Relaxed point defects in W3S7Na (P1)

Each is one defect in a periodic cell, named by the atoms that it adds and removes. Nearby atoms may have rearranged, and its site needn't be the most stable one. Unless it was free, the lattice is the bulk crystal's, which may come from another functional.

Na in place of one W atom (Na9S56W23, charge -4, atomic moments summing to 0.8 μB), loosely relaxed in r2SCAN+rVV10:
88
Lattice="5.1942 0.7487 11.5263 12.6495 0.0392 -1.1698 1.6032 13.6614 0.6678" pbc="T T T"
W 10.936 2.506 -0.832
W 12.524 5.261 -0.785
W 7.839 2.487 -0.541
W 9.34 5.251 -0.48
W 10.941 7.979 -0.477
W 12.517 10.718 -0.501
W 14.083 13.444 -0.5
Na 4.617 2.517 -0.266
W 6.205 5.353 -0.198
W 7.776 8.02 -0.193
W 9.384 10.709 -0.198
W 1.382 2.466 0.035
W 3.012 5.317 0.108
W 4.621 8.026 0.112
W 6.203 10.752 0.088
W 7.873 13.42 0.083
W 1.44 7.985 0.397
W 3.009 10.701 0.387
S 12.626 1.5 0.523
S 9.538 1.478 0.794
S 11.076 4.243 0.861
S 12.664 6.991 0.877
S 14.229 9.747 0.876
S 6.475 1.427 1.126
S 7.881 4.237 1.119
S 12.656 12.449 1.143
S 9.49 6.99 1.173
S 11.097 9.718 1.171
S 3.037 1.417 1.385
S 4.758 4.388 1.476
S 6.352 7.051 1.475
S 7.921 9.748 1.454
S 9.563 12.424 1.452
S 1.601 4.2 1.698
S 6.326 12.52 1.689
S 3.163 7.029 1.765
S 4.771 9.764 1.757
S 3.147 12.416 2.033
S 8.821 2.36 3.815
S 13.358 5.139 3.934
S 14.167 11.732 4.014
Na 4.855 3.695 4.172
Na 11.926 10.163 4.393
S 7.793 11.473 4.431
S 2.62 2.073 4.526
Na 11.103 3.67 4.548
S 9.769 8.471 4.617
W 14.428 3.447 4.881
S 7.056 5.354 4.857
S 3.245 8.523 5.017
Na 5.654 9.842 4.953
W 15.206 10.18 5.177
Na 15.708 13.641 5.444
W 7.92 3.441 5.514
Na 9.145 13.704 5.482
Na 14.796 6.762 5.783
W 8.916 10.128 5.771
S 13.035 2.257 6.099
S 16.07 4.262 6.058
S 16.915 11.118 6.17
S 6.362 2.15 6.36
S 13.774 9.318 6.586
S 10.509 11.323 6.702
S 9.517 3.841 6.934
S 7.49 9.296 7.201
Na 8.532 6.522 7.449
S 14.442 2.457 9.213
S 15.977 5.21 9.294
S 17.563 7.917 9.289
S 11.388 2.379 9.483
S 17.571 13.364 9.548
S 12.803 5.187 9.587
S 14.408 7.903 9.601
S 15.99 10.619 9.58
S 7.924 2.376 9.769
S 9.654 5.361 9.84
S 14.452 13.334 9.841
S 11.25 7.981 9.866
S 12.832 10.666 9.871
S 4.868 2.417 10.089
S 6.512 5.171 10.157
S 8.078 7.949 10.191
S 9.667 10.664 10.17
S 11.263 13.419 10.171
S 8.031 13.32 10.425
S 6.489 10.616 10.452
W 16.16 14.182 11.305
W 9.725 14.166 11.883

Na in place of one S atom (Na9S55W24, charge +1), relaxed in r2SCAN+rVV10:
88
Lattice="5.1942 0.7487 11.5263 12.6495 0.0392 -1.1698 1.6032 13.6614 0.6678" pbc="T T T"
W 10.988 2.568 -0.83
W 12.579 5.297 -0.772
W 7.823 2.561 -0.543
W 9.407 5.292 -0.481
W 10.994 8.031 -0.47
W 12.582 10.777 -0.492
W 14.164 13.514 -0.5
W 4.663 2.554 -0.254
W 6.253 5.291 -0.196
W 7.832 8.029 -0.195
W 9.41 10.767 -0.205
W 10.999 13.503 -0.21
W 1.499 2.541 0.037
W 3.082 5.274 0.096
W 4.671 8.009 0.101
W 1.515 8.004 0.396
W 3.089 10.751 0.373
S 12.714 1.564 0.513
S 9.546 1.551 0.796
S 11.132 4.279 0.864
S 12.726 7.042 0.88
S 14.309 9.791 0.864
S 6.381 1.542 1.093
S 7.967 4.269 1.148
S 9.55 7.03 1.176
S 11.142 9.788 1.163
S 12.722 12.517 1.153
S 3.224 1.53 1.369
S 4.807 4.264 1.438
S 7.965 9.78 1.442
S 9.559 12.506 1.439
S 6.398 7.028 1.46
S 1.652 4.244 1.732
S 4.818 9.769 1.731
S 6.381 12.5 1.701
S 3.234 7.008 1.758
S 3.251 12.492 2.009
S 14.852 1.842 3.539
S 13.152 5.015 3.862
S 8.569 2.026 4.006
S 14.905 11.774 4.093
Na 10.831 3.573 4.226
S 9.64 8.78 4.323
Na 12.029 10.321 4.346
S 6.662 5.051 4.454
Na 5.513 10.346 4.523
S 7.866 11.903 4.59
Na 4.478 3.413 4.897
W 14.06 3.329 4.953
W 15.117 9.831 5.059
S 3.797 8.248 5.444
W 7.743 3.432 5.487
Na 14.524 6.612 5.733
W 8.845 10.29 5.707
Na 8.277 6.825 5.94
Na 15.338 13.643 6.078
S 12.556 2.356 6.22
S 15.712 4.101 6.16
Na 9.22 13.666 6.392
S 9.39 4.317 6.628
S 13.73 9.241 6.603
S 6.367 2.317 6.78
S 10.501 11.162 6.835
S 7.339 9.309 6.993
Na 4.888 9.643 8.211
S 14.457 2.518 9.221
S 16.042 5.25 9.293
S 17.624 7.955 9.31
S 11.288 2.511 9.51
S 12.878 5.24 9.562
S 14.469 7.945 9.602
S 16.048 10.684 9.588
S 17.63 13.433 9.567
S 8.132 2.511 9.791
S 9.719 5.238 9.869
S 11.301 7.947 9.873
S 12.886 10.676 9.856
S 14.469 13.421 9.853
S 4.96 2.486 10.1
S 6.55 5.218 10.145
S 11.307 13.418 10.125
S 8.144 7.928 10.175
S 9.714 10.658 10.159
S 8.134 13.405 10.429
S 6.556 10.659 10.457
W 11.446 11.508 11.588
W 13.031 14.245 11.602
W 9.866 14.239 11.874

Na in place of one S atom (Na9S55W24, charge +2, atomic moments summing to 0.8 μB), loosely relaxed in r2SCAN+rVV10:
88
Lattice="5.1942 0.7487 11.5263 12.6495 0.0392 -1.1698 1.6032 13.6614 0.6678" pbc="T T T"
W 10.995 2.569 -0.832
W 12.589 5.296 -0.776
W 7.83 2.562 -0.545
W 9.413 5.296 -0.501
W 11 8.031 -0.486
W 12.589 10.778 -0.495
W 14.176 13.517 -0.489
W 4.671 2.555 -0.243
W 6.259 5.291 -0.201
W 7.838 8.03 -0.214
W 9.417 10.767 -0.222
W 1.508 2.541 0.047
W 3.092 5.273 0.102
W 4.68 8.008 0.1
W 6.263 10.761 0.062
W 7.843 13.499 0.079
W 1.525 8.002 0.403
W 3.103 10.755 0.389
S 12.717 1.569 0.52
S 9.553 1.554 0.794
S 11.133 4.285 0.855
S 12.725 7.04 0.877
S 14.312 9.79 0.873
S 6.394 1.544 1.098
S 7.979 4.275 1.138
S 11.143 9.787 1.145
S 9.554 7.031 1.155
S 12.723 12.517 1.153
S 3.233 1.535 1.388
S 4.82 4.268 1.441
S 7.98 9.775 1.428
S 9.571 12.502 1.429
S 6.413 7.029 1.45
S 1.658 4.246 1.737
S 4.834 9.764 1.733
S 6.398 12.497 1.709
S 3.245 7.007 1.763
S 3.256 12.495 2.031
S 14.689 1.701 3.628
S 13.236 5.019 3.875
Na 11.74 10.992 3.915
S 8.543 2.034 4.022
Na 10.813 3.649 4.194
S 14.807 11.807 4.216
S 9.829 8.855 4.333
Na 5.871 9.947 4.378
S 6.588 5.036 4.484
S 7.943 11.882 4.583
Na 4.439 3.221 4.854
W 14.028 3.293 4.992
W 14.835 9.782 4.977
W 7.714 3.44 5.504
W 8.962 10.312 5.72
Na 8.377 6.804 5.847
S 13.044 8.986 5.822
Na 14.544 6.449 5.949
S 3.926 8.419 5.972
S 15.744 3.956 6.172
S 12.461 2.506 6.309
Na 15.1 13.74 6.362
Na 9.198 13.698 6.465
S 9.373 4.334 6.622
S 6.365 2.324 6.825
S 10.584 11.245 6.845
S 7.486 9.239 6.98
Na 5.156 9.635 8.27
S 14.464 2.522 9.218
S 16.055 5.248 9.282
S 17.639 7.952 9.307
S 11.289 2.514 9.517
S 12.879 5.236 9.553
S 14.474 7.953 9.571
S 16.062 10.685 9.568
S 17.646 13.438 9.57
S 8.141 2.508 9.806
S 12.889 10.681 9.844
S 14.475 13.43 9.846
S 9.723 5.233 9.871
S 11.301 7.946 9.865
S 4.974 2.484 10.106
S 6.564 5.213 10.148
S 11.309 13.424 10.135
S 8.15 7.925 10.182
S 9.719 10.663 10.167
S 8.149 13.407 10.447
S 6.58 10.663 10.472
W 16.201 14.257 11.311
W 9.876 14.24 11.895

W in place of one Na atom (Na7S56W25, charge +1), loosely relaxed in r2SCAN+rVV10:
88
Lattice="5.1942 0.7487 11.5263 12.6495 0.0392 -1.1698 1.6032 13.6614 0.6678" pbc="T T T"
W 12.597 5.333 -0.808
W 9.427 5.316 -0.515
W 11.017 8.055 -0.501
W 12.599 10.796 -0.522
W 6.274 5.313 -0.22
W 7.854 8.05 -0.211
W 9.432 10.787 -0.226
W 3.103 5.298 0.071
W 4.7 8.038 0.093
W 1.53 8.03 0.37
W 3.111 10.769 0.362
S 12.727 1.588 0.48
S 9.568 1.579 0.759
S 11.153 4.306 0.827
S 14.323 9.813 0.845
S 12.743 7.066 0.851
S 6.4 1.57 1.058
S 7.993 4.288 1.115
S 9.576 7.048 1.146
S 11.161 9.807 1.142
S 12.735 12.541 1.113
S 3.244 1.557 1.341
S 4.826 4.284 1.409
S 6.424 7.044 1.446
S 7.991 9.801 1.425
S 9.577 12.532 1.415
S 1.664 4.274 1.701
S 3.251 7.031 1.736
S 4.846 9.797 1.718
S 6.412 12.529 1.682
S 3.262 12.513 1.999
S 14.803 2.036 3.354
S 13.063 5.144 3.939
S 8.574 1.7 3.994
Na 10.851 3.378 4.142
S 14.232 11.773 4.067
S 6.878 4.857 4.428
S 9.465 8.46 4.443
Na 4.537 3.395 4.728
S 6.962 11.193 4.692
Na 11.87 10.134 4.816
W 14.097 3.445 4.893
S 3.976 8.899 4.954
W 15.385 10.309 5.173
Na 14.967 6.704 5.331
W 7.78 3.133 5.467
W 8.481 9.844 5.793
Na 15.466 13.749 5.793
S 15.831 4.173 6.017
W 5.601 10.026 6.084
Na 8.706 13.475 6.13
S 12.695 2.371 6.187
Na 8.432 6.371 6.197
S 14.091 9.105 6.441
S 6.262 2.132 6.695
S 9.446 3.852 6.688
S 9.936 11.085 6.83
S 7.042 8.689 7.202
S 4.429 11.333 7.517
S 14.478 2.542 9.187
S 16.062 5.28 9.255
S 17.645 7.993 9.268
S 11.308 2.533 9.478
S 12.896 5.266 9.532
S 17.65 13.453 9.538
S 14.485 7.975 9.578
S 16.063 10.705 9.564
S 8.145 2.525 9.768
S 9.738 5.265 9.838
S 12.906 10.697 9.84
S 14.488 13.439 9.827
S 11.322 7.974 9.859
S 4.982 2.509 10.069
S 6.571 5.247 10.117
S 11.323 13.437 10.108
S 8.176 7.959 10.169
S 9.738 10.682 10.153
S 6.583 10.68 10.432
S 8.157 13.418 10.414
W 16.202 3.344 10.66
W 13.037 3.334 10.949
W 19.377 14.284 10.999
W 9.875 3.325 11.238
W 16.211 14.276 11.285
W 6.711 3.316 11.537
W 11.469 11.531 11.578
W 13.05 14.269 11.573
W 9.885 14.258 11.86

W in place of one Na atom (Na7S56W25, charge -1), loosely relaxed in r2SCAN+rVV10:
88
Lattice="5.1942 0.7487 11.5263 12.6495 0.0392 -1.1698 1.6032 13.6614 0.6678" pbc="T T T"
W 10.974 2.555 -0.824
W 12.565 5.29 -0.784
W 7.812 2.543 -0.547
W 9.397 5.273 -0.481
W 10.985 8.014 -0.483
W 12.564 10.757 -0.521
W 4.65 2.534 -0.277
W 6.235 5.271 -0.207
W 7.819 8.008 -0.202
W 9.399 10.746 -0.212
W 1.488 2.526 0.023
W 3.071 5.255 0.074
W 4.661 7.991 0.097
W 6.242 10.736 0.062
W 1.495 7.989 0.382
W 3.072 10.725 0.376
S 12.707 1.545 0.507
S 9.533 1.531 0.794
S 11.127 4.27 0.864
S 12.714 7.027 0.872
S 14.279 9.776 0.854
S 6.365 1.527 1.083
S 7.949 4.253 1.146
S 12.698 12.498 1.119
S 9.539 7.014 1.166
S 11.133 9.773 1.15
S 3.213 1.51 1.345
S 4.787 4.24 1.412
S 7.958 9.755 1.437
S 9.55 12.493 1.423
S 6.386 7.003 1.455
S 1.641 4.233 1.714
S 3.217 6.984 1.741
S 4.812 9.749 1.73
S 6.371 12.483 1.695
S 3.232 12.471 2.01
S 13.147 4.996 3.924
S 8.678 1.937 4.095
S 14.129 11.868 4.072
S 9.716 8.488 4.393
S 6.098 4.621 4.52
Na 11.959 10.155 4.476
S 7.928 11.6 4.497
S 3.05 2.261 4.593
Na 10.993 3.401 4.899
W 14.449 3.503 4.923
S 3.322 8.766 4.898
Na 5.626 10.237 5.027
W 15.228 10.307 5.164
Na 14.659 6.871 5.297
Na 15.858 13.724 5.379
W 7.583 3.206 5.545
W 8.889 10.039 5.72
W 4.696 3.323 5.802
Na 7.959 6.667 5.752
S 13.188 2.113 6.116
S 16.098 4.568 6.1
S 16.917 11.247 6.203
Na 9.241 13.469 6.164
S 13.849 9.309 6.537
S 9.057 4.393 6.706
S 6.176 1.919 6.815
S 10.51 10.991 6.845
S 7.38 9.123 7.021
S 14.449 2.512 9.218
S 16.025 5.235 9.298
S 17.609 7.948 9.287
S 11.285 2.492 9.49
S 17.616 13.419 9.545
S 12.869 5.222 9.559
S 14.458 7.925 9.595
S 16.025 10.66 9.572
S 8.113 2.484 9.775
S 9.709 5.219 9.848
S 14.454 13.401 9.842
S 11.288 7.93 9.866
S 12.875 10.656 9.852
S 4.942 2.472 10.096
S 6.531 5.204 10.13
S 11.294 13.394 10.121
S 8.13 7.917 10.167
S 9.699 10.641 10.16
S 6.547 10.637 10.438
S 8.119 13.374 10.428
W 19.344 14.243 11.016
W 16.179 14.24 11.296
W 13.019 14.228 11.592
W 9.85 14.215 11.867

W in place of one S atom (Na8S55W25, charge +6), loosely relaxed in r2SCAN+rVV10:
88
Lattice="5.1942 0.7487 11.5263 12.6495 0.0392 -1.1698 1.6032 13.6614 0.6678" pbc="T T T"
W 10.907 2.61 -0.848
W 7.746 2.617 -0.561
W 12.517 10.892 -0.481
S 12.651 1.631 0.503
S 12.641 7.105 0.738
S 9.463 1.618 0.797
S 11.056 4.351 0.813
S 14.241 9.831 0.795
S 6.301 1.608 1.074
S 7.887 4.351 1.105
S 9.486 7.115 1.058
S 11.038 9.826 1.071
S 12.655 12.597 1.17
S 3.164 1.585 1.336
S 7.897 9.826 1.336
S 4.726 4.346 1.38
S 6.307 7.103 1.368
S 9.462 12.543 1.418
S 3.122 7.094 1.625
S 4.699 9.802 1.612
S 1.578 4.315 1.675
S 6.313 12.539 1.675
S 3.178 12.538 1.981
Na 6.337 10.296 3.6
Na 10.983 9.934 3.913
S 8.302 1.932 4.01
S 12.935 4.927 4.316
S 2.371 2.203 4.351
Na 10.871 2.979 4.425
S 6.99 5.285 4.608
S 8.484 8.721 4.676
Na 4.547 3.878 4.797
W 14.136 3.196 4.958
S 3.94 10.922 4.968
Na 15.997 13.538 5.125
S 7.706 12.169 5.151
S 4.251 7.363 5.325
W 7.748 3.415 5.534
Na 14.696 6.362 5.947
S 12.899 1.709 6.005
W 8.26 10.331 6.132
S 15.803 3.859 6.218
W 4.316 9.265 6.302
Na 8.568 6.448 6.662
S 6.215 2.519 6.812
S 9.512 3.853 6.759
S 15.393 9.484 6.772
Na 9.358 13.835 6.906
S 10.126 10.662 7.117
S 6.366 9.536 7.398
W 17.383 9.674 7.895
S 14.374 2.561 9.21
S 15.928 5.238 9.231
S 17.545 7.861 9.208
S 11.224 2.569 9.48
S 12.794 5.268 9.511
S 14.353 7.978 9.503
S 16.04 10.861 9.529
S 17.55 13.541 9.561
S 8.068 2.557 9.757
S 9.651 5.272 9.802
S 11.221 7.988 9.775
S 12.796 10.754 9.77
S 14.387 13.538 9.827
S 4.885 2.534 10.081
S 6.497 5.207 10.069
S 8.074 7.969 10.052
S 9.631 10.748 10.099
S 11.232 13.502 10.086
S 6.413 10.838 10.394
S 8.061 13.519 10.397
W 17.692 6.037 10.661
W 16.106 8.856 10.902
W 14.515 6.092 10.978
W 19.283 14.332 11.017
W 9.786 3.357 11.235
W 12.936 8.837 11.228
W 14.505 11.613 11.237
W 11.368 6.1 11.264
W 16.114 14.314 11.319
W 6.63 3.331 11.533
W 8.198 6.078 11.535
W 9.78 8.815 11.508
W 11.363 11.574 11.513
W 12.953 14.314 11.579
W 6.608 8.845 11.769
W 8.2 11.595 11.829
W 9.798 14.299 11.851

W in place of one S atom (Na8S55W25, charge -2, atomic moments summing to 1.6 μB), loosely relaxed in r2SCAN+rVV10:
88
Lattice="5.1942 0.7487 11.5263 12.6495 0.0392 -1.1698 1.6032 13.6614 0.6678" pbc="T T T"
W 11.102 2.479 -0.786
W 12.677 5.217 -0.741
W 7.927 2.482 -0.513
W 12.667 10.687 -0.478
W 9.507 5.218 -0.448
W 11.088 7.956 -0.434
W 4.795 2.482 -0.281
W 6.354 5.225 -0.189
W 7.916 7.969 -0.175
W 11.082 13.423 -0.171
W 9.494 10.689 -0.146
W 1.603 2.408 0.035
W 3.178 5.191 0.1
W 4.758 7.933 0.09
W 6.29 10.756 0.111
W 7.841 13.412 0.131
W 1.594 7.921 0.402
S 12.849 1.449 0.548
W 1.647 13.402 0.666
S 9.645 1.464 0.836
S 11.234 4.2 0.898
S 12.827 6.962 0.909
S 14.402 9.711 0.862
S 6.441 1.428 1.122
S 12.844 12.44 1.144
S 8.052 4.201 1.167
S 9.633 6.966 1.21
S 11.238 9.711 1.206
S 3.487 1.29 1.346
S 4.907 4.182 1.433
S 6.479 6.968 1.46
S 8.001 9.742 1.464
S 9.594 12.439 1.484
S 1.768 4.121 1.732
S 4.913 9.715 1.74
S 3.327 6.933 1.753
S 3.558 12.33 1.998
W 5.995 12.686 2.28
S 8.62 2.394 3.915
S 13.154 4.895 3.905
S 15.648 8.428 3.928
S 14.008 11.647 4.088
S 7.194 11.804 4.05
S 6.705 5.396 4.423
S 9.534 8.951 4.416
Na 4.415 3.889 4.53
S 2.471 1.862 4.632
Na 6.895 0.356 4.687
Na 10.93 3.537 4.725
Na 5.189 10.01 4.705
W 14.227 3.268 4.938
Na 11.663 10.546 5.009
W 14.965 10.049 5.265
W 7.672 3.688 5.422
W 8.403 10.539 5.498
Na 15.529 13.454 5.674
Na 14.445 6.662 5.764
S 15.834 4.187 6.091
Na 8.228 7.112 6.112
S 12.863 2.125 6.228
S 16.69 10.937 6.255
S 6.176 2.496 6.477
S 9.801 11.923 6.545
S 13.536 9.21 6.701
S 9.222 4.483 6.754
S 7.01 9.506 6.874
S 14.569 2.433 9.267
S 16.144 5.162 9.335
S 17.701 7.872 9.33
S 11.412 2.416 9.526
S 12.991 5.158 9.585
S 14.569 7.876 9.635
S 16.113 10.604 9.631
S 17.715 13.358 9.603
S 8.232 2.511 9.725
S 9.823 5.191 9.874
S 11.408 7.881 9.878
S 12.968 10.635 9.913
S 14.54 13.337 9.92
S 5.055 2.399 10.117
S 9.82 10.579 10.147
S 11.408 13.336 10.074
S 6.635 5.119 10.178
S 8.218 7.849 10.172
S 6.603 10.556 10.448
S 8.146 13.266 10.361
W 9.92 14.17 11.69
W 8.374 11.374 11.865

S in place of one Na atom (Na7S57W24, charge +1), loosely relaxed in r2SCAN+rVV10:
88
Lattice="5.1942 0.7487 11.5263 12.6495 0.0392 -1.1698 1.6032 13.6614 0.6678" pbc="T T T"
W 11.023 2.576 -0.85
W 12.622 5.311 -0.807
W 7.861 2.565 -0.562
W 9.45 5.305 -0.524
W 11.041 8.032 -0.49
W 12.619 10.774 -0.504
W 4.707 2.556 -0.273
W 6.294 5.297 -0.229
W 7.877 8.031 -0.219
W 9.453 10.761 -0.205
W 1.54 2.543 0.018
W 3.128 5.269 0.072
W 4.715 8.016 0.087
W 6.296 10.753 0.063
W 1.549 8.01 0.374
W 3.129 10.742 0.376
S 12.743 1.568 0.482
S 9.584 1.559 0.788
S 11.169 4.294 0.824
S 12.771 7.042 0.86
S 14.342 9.785 0.858
S 6.417 1.541 1.064
S 8.014 4.287 1.113
S 9.592 7.03 1.15
S 12.757 12.518 1.131
S 11.184 9.78 1.161
S 3.269 1.538 1.357
S 4.859 4.271 1.412
S 6.442 7.027 1.436
S 8.011 9.764 1.439
S 9.6 12.508 1.43
S 1.692 4.25 1.705
S 3.273 7.003 1.729
S 4.866 9.765 1.731
S 6.427 12.498 1.699
S 3.283 12.489 2.013
S 14.442 1.511 3.225
S 12.993 4.767 3.846
S 7.884 2.149 3.934
Na 10.247 3.897 3.878
S 14.187 11.55 4.018
Na 11.934 10.02 4.468
S 7.958 11.639 4.506
W 14.047 3.037 4.68
S 4.573 3.716 4.83
S 9.656 8.437 4.756
S 3.472 8.486 4.884
S 5.874 5.294 5.027
W 15.232 9.966 5.129
Na 5.705 10.125 5.118
Na 14.761 6.573 5.184
W 7.17 3.405 5.566
W 8.957 10.217 5.855
Na 15.341 13.276 5.974
S 12.945 2.205 6.33
S 8.903 4.531 6.319
S 16.825 10.915 6.297
Na 9.035 13.561 6.333
S 13.784 8.911 6.397
S 3.47 3.637 6.678
S 10.647 11.243 6.803
S 6.467 2.13 7.166
Na 9.09 7.187 7.359
S 7.511 9.573 7.354
S 14.497 2.516 9.213
S 16.086 5.254 9.248
S 17.665 7.974 9.274
S 11.33 2.504 9.49
S 12.92 5.24 9.533
S 14.517 7.964 9.571
S 16.083 10.683 9.583
S 17.667 13.428 9.551
S 8.18 2.504 9.786
S 9.762 5.235 9.834
S 11.34 7.957 9.848
S 12.932 10.683 9.846
S 14.512 13.41 9.845
S 4.995 2.485 10.087
S 6.592 5.218 10.12
S 11.344 13.41 10.122
S 8.186 7.927 10.164
S 9.754 10.668 10.152
S 6.596 10.666 10.447
S 8.178 13.391 10.43
W 19.395 14.259 11.012
W 16.233 14.251 11.304
W 13.07 14.239 11.588
W 9.907 14.234 11.874

S in place of one Na atom (Na7S57W24, charge -1), loosely relaxed in r2SCAN+rVV10:
88
Lattice="5.1942 0.7487 11.5263 12.6495 0.0392 -1.1698 1.6032 13.6614 0.6678" pbc="T T T"
W 10.99 2.576 -0.846
W 12.584 5.311 -0.786
W 7.825 2.566 -0.565
W 9.412 5.295 -0.503
W 11.001 8.034 -0.486
W 12.581 10.778 -0.515
W 4.666 2.559 -0.263
W 6.261 5.296 -0.214
W 7.837 8.032 -0.212
W 9.415 10.768 -0.211
W 1.503 2.545 0.029
W 3.092 5.273 0.087
W 4.675 8.018 0.085
W 1.513 8.01 0.38
W 3.09 10.748 0.373
S 12.713 1.567 0.501
S 9.547 1.556 0.779
S 11.135 4.287 0.845
S 12.731 7.047 0.871
S 14.301 9.794 0.854
S 6.386 1.547 1.078
S 7.973 4.271 1.125
S 12.714 12.524 1.119
S 9.553 7.029 1.158
S 11.148 9.789 1.154
S 3.228 1.535 1.362
S 4.824 4.271 1.428
S 6.4 7.033 1.438
S 7.972 9.775 1.436
S 9.565 12.515 1.423
S 1.655 4.251 1.724
S 3.237 7.011 1.739
S 4.828 9.771 1.727
S 6.389 12.502 1.697
S 3.244 12.494 2.011
S 12.956 4.888 3.939
S 14.137 11.594 3.978
S 8.392 2.038 4.054
S 7.164 5.434 4.267
S 9.606 8.499 4.5
Na 11.946 9.984 4.462
S 7.93 11.677 4.546
S 2.422 1.944 4.639
Na 10.696 3.484 4.775
W 14.067 3.244 4.937
S 3.433 8.543 4.901
S 5.504 4.422 4.997
Na 5.676 10.148 5.047
W 15.231 10.065 5.122
Na 14.784 6.57 5.283
Na 15.542 13.518 5.537
W 7.408 3.275 5.589
W 8.921 10.151 5.78
S 12.676 1.994 6.128
S 16.845 11.068 6.215
S 15.579 4.095 6.251
Na 9.216 13.523 6.288
Na 8.209 6.798 6.413
S 13.826 9.038 6.45
S 10.622 11.088 6.796
S 6.318 1.903 6.911
S 8.967 4.18 6.89
S 7.456 9.378 7.211
S 14.459 2.525 9.198
S 16.053 5.26 9.276
S 17.628 7.969 9.284
S 11.286 2.514 9.493
S 12.882 5.244 9.539
S 17.632 13.435 9.542
S 14.477 7.953 9.585
S 16.043 10.682 9.576
S 8.133 2.509 9.784
S 12.893 10.681 9.846
S 14.467 13.418 9.84
S 9.727 5.241 9.859
S 11.304 7.954 9.855
S 4.964 2.493 10.087
S 6.556 5.224 10.136
S 9.714 10.668 10.149
S 11.305 13.419 10.121
S 8.146 7.927 10.168
S 6.562 10.661 10.441
S 8.14 13.399 10.428
W 19.358 14.267 11.011
W 16.192 14.258 11.291
W 11.451 11.508 11.585
W 13.033 14.247 11.589
W 9.867 14.24 11.874

S in place of one W atom (Na8S57W23, charge -2), loosely relaxed in r2SCAN+rVV10:
88
Lattice="5.1942 0.7487 11.5263 12.6495 0.0392 -1.1698 1.6032 13.6614 0.6678" pbc="T T T"
W 10.965 2.57 -0.838
W 12.564 5.311 -0.762
W 7.802 2.564 -0.55
W 9.392 5.299 -0.476
W 10.988 8.035 -0.46
W 12.574 10.806 -0.484
W 14.121 13.493 -0.494
W 4.645 2.556 -0.258
W 6.236 5.292 -0.192
W 7.823 8.031 -0.184
W 9.401 10.769 -0.197
W 1.483 2.539 0.041
W 3.066 5.277 0.106
W 4.655 8.015 0.121
W 6.239 10.755 0.087
W 1.495 8.012 0.406
W 3.065 10.75 0.401
S 12.688 1.558 0.511
S 9.532 1.538 0.781
S 11.112 4.277 0.862
S 12.714 7.049 0.898
S 14.282 9.805 0.895
S 6.364 1.544 1.084
S 7.954 4.266 1.146
S 9.54 7.033 1.187
S 11.134 9.8 1.172
S 12.757 12.498 1.209
S 3.208 1.525 1.364
S 4.791 4.261 1.441
S 9.561 12.517 1.434
S 6.386 7.027 1.468
S 7.962 9.778 1.458
S 1.634 4.243 1.737
S 6.369 12.503 1.717
S 3.216 7.012 1.775
S 4.803 9.772 1.762
S 3.211 12.495 2.037
S 14.158 11.785 3.286
S 13.013 4.855 3.876
S 8.429 1.893 3.976
Na 10.828 3.197 4.09
S 6.756 5.05 4.429
S 9.973 8.693 4.427
Na 12.386 10.344 4.549
S 2.421 1.896 4.61
S 7.905 11.68 4.592
W 14.034 3.192 4.913
Na 4.46 3.72 5.073
Na 5.512 10.266 5.067
Na 15.205 13.301 5.151
W 7.756 3.375 5.455
Na 14.437 6.66 5.536
S 3.869 8.163 5.747
W 9.047 10.192 5.754
Na 8.438 6.792 5.886
S 12.589 1.946 5.991
S 16.793 11.185 6.11
S 15.526 4.069 6.249
S 16.077 9.282 6.286
Na 9.048 13.562 6.39
S 9.491 4.169 6.527
S 14.027 9.228 6.513
S 6.35 2.366 6.796
S 10.614 11.25 6.866
S 7.644 9.195 7.098
S 14.436 2.513 9.213
S 16.031 5.265 9.297
S 17.614 7.971 9.314
S 11.271 2.509 9.504
S 17.621 13.423 9.526
S 12.863 5.25 9.562
S 14.461 7.956 9.611
S 16.036 10.684 9.597
S 8.112 2.506 9.795
S 9.698 5.245 9.868
S 11.284 7.956 9.887
S 12.873 10.676 9.87
S 14.455 13.416 9.852
S 4.942 2.484 10.101
S 11.29 13.404 10.134
S 6.531 5.225 10.156
S 8.127 7.936 10.197
S 9.694 10.662 10.182
S 8.11 13.392 10.44
S 6.541 10.663 10.465
W 16.205 14.233 11.282
W 13.013 14.244 11.601
W 9.849 14.231 11.876
